Relaxed structures from a DFT study of these cases:
- bis(ethylcyclopentadienyl)ruthenium adsorbed on a full inhibitor layer of 1,3-diisopropylimidazol-2-ylidene (bound by IiPr + H* → C9H17N2*; 0.7 per nm²) on methylated amorphous SiO2 (a model of SiOCH), with 2.8 Si-CH3 and 1.4 OH per nm²
- the reaction O-H* + Ru(EtCp)2 → O-Ru(EtCp)* + EtCpH (Ru(EtCp)2 = bis(ethylcyclopentadienyl)ruthenium) at a full inhibitor layer of 1,3-diisopropylimidazol-2-ylidene (bound by IiPr + H* → C9H17N2*; 0.7 per nm²) on methylated amorphous SiO2 (a model of SiOCH), with 2.8 Si-CH3 and 1.4 OH per nm²

They can include metastable forms and reference structures, such as a clean host or a free molecule. Learned potentials proposed many of the starting structures, and made any amorphous part.

A slab (C20H44N2O56RuSi29), relaxed in r2SCAN+rVV10 with the first 34 atoms held:
152
Lattice="12.0481 0 0 -0.1842 12.0409 0 0 0 30" pbc="T T F"
H 6.495 8.504 6
H 1.397 2.37 6.221
H 5.891 4.253 6.189
H 11.44 11.547 6.235
O 0.269 11.591 6.618
O 0.771 2.226 6.933
O 8.161 3.645 7.092
H 10.633 4.226 7.212
Si 6.606 3.958 7.436
Si 6.571 8.685 7.449
Si 0.771 0.764 7.654
O 7.192 10.182 7.744
H 2.94 4.14 7.884
Si 9.444 3.98 8.027
O 5.941 2.668 8.148
O 7.549 7.546 8.092
O 5.076 8.57 8.086
O 2.237 0.405 8.21
O 6.488 5.182 8.481
O 9.145 0.083 8.704
O 11.695 0.874 8.784
O 9.067 5.368 8.81
O 3.884 10.753 8.875
O 9.703 2.679 8.951
Si 7.654 6.183 8.968
Si 7.948 10.878 9.001
Si 3.326 0.06 9.346
Si 10.2 1.178 9.301
Si 4.285 9.267 9.312
O 8.806 9.659 9.647
O 2.968 8.441 9.835
O 6.863 11.426 10.101
O 5.329 9.28 10.562
O 2.308 11.819 10.685
Si 3.022 4.277 9.319
O 3.074 5.877 9.424
O 4.478 1.157 9.666
Si 5.368 2.512 9.66
O 4.378 3.731 10.004
O 1.806 3.553 10.114
O 7.332 6.383 10.545
Si 2.868 7.004 10.525
O 6.557 2.674 10.751
O 10.352 1.09 10.906
O 1.394 6.733 11.149
Si 9.189 9.489 11.214
O 10.66 10.026 11.536
O 11.767 3.232 11.572
Si 1.33 3.269 11.641
O 4.126 7.034 11.566
O 9.079 3.19 11.748
O 9.026 7.957 11.651
Si 7.094 11.503 11.731
Si 10.468 2.34 11.949
Si 7.631 2.481 11.948
Si 5.001 8.379 11.91
O 7.92 0.9 11.993
Si 7.727 7.04 11.966
Si 1.974 0.255 12.128
O 8.143 10.346 12.099
O 1.991 1.89 12.222
O 0.293 11.802 12.373
O 6.429 7.907 12.494
O 1.795 4.552 12.559
Si 1.185 6.069 12.61
O 5.91 11.339 12.844
H 4.986 4.929 12.918
O 4.077 9.218 12.941
Si 11.344 10.639 12.868
O 8.138 6.04 13.158
O 11.738 5.978 13.222
O 2.697 11.521 13.222
O 7.083 2.901 13.417
O 10.693 1.854 13.455
O 0.113 9.364 13.479
O 1.903 7.19 13.56
C 4.602 4.965 13.927
O 10.307 11.303 13.908
Si 3.331 10.23 13.965
H 8.264 8.928 14.086
H 9.948 8.444 14.18
Si 1.078 8.381 14.323
H 4.33 2.793 14.42
H 4.529 7.17 14.406
Si 5.845 11.478 14.501
Si 10.211 0.767 14.596
O 8.579 1.011 14.649
C 8.968 8.32 14.643
C 4.248 3.826 14.723
C 4.382 6.147 14.711
Si 8.555 6.524 14.695
Si 7.315 2.008 14.779
O 6.012 1.019 14.895
Si 11.544 6.024 14.865
O 2.251 9.381 14.863
O 4.416 10.844 14.978
H 1.523 0.617 15.224
O 9.981 5.835 15.16
O 0.121 7.518 15.339
H 8.085 10.696 15.287
H -0.03 3.708 15.443
H 1.467 4.664 15.454
H 2.204 2.18 15.647
Ru 5.821 4.962 15.613
H 6.793 9.52 15.622
C 7.044 10.579 15.562
C 0.408 4.674 15.717
O 7.461 6.066 15.748
H 9.022 8.725 15.652
H 3.167 0.713 15.909
C 2.159 1.133 15.943
O 10.877 0.913 15.993
C 3.835 4.296 15.999
C 3.921 5.736 16.01
H 8.26 3.819 16.21
C 7.496 3.046 16.298
H 6.904 11.011 16.559
H 6.532 3.46 16.706
H 10.749 8.648 16.733
H 3.558 3.676 16.836
H 0.326 4.778 16.802
H 2.438 6.867 16.978
H 4.021 7.618 16.965
H 11.14 11.658 16.964
H 7.813 2.373 17.102
C 3.51 6.66 17.107
C 1.539 1.023 17.322
H 0.54 1.459 17.272
C -0.096 11.08 17.468
N 1.101 11.64 17.644
C 10.897 8.852 17.792
H 9.39 10.417 17.833
N -0.012 9.801 17.856
H 0.06 7.071 18.024
C 1.979 10.704 18.132
H 2.352 2.743 18.29
H 8.812 8.809 18.265
C 1.278 9.545 18.27
H 3.013 10.922 18.326
H 3.405 1.334 18.403
C 2.362 1.662 18.426
H 10.397 6.867 18.367
C 9.649 9.502 18.367
C 3.769 6.12 18.508
C 11.241 7.548 18.482
H 4.829 5.893 18.639
H 1.595 8.579 18.614
H 3.205 5.203 18.694
H 3.482 6.845 19.272
H 1.945 1.447 19.412
H 9.783 9.737 19.425
H 11.426 7.692 19.549
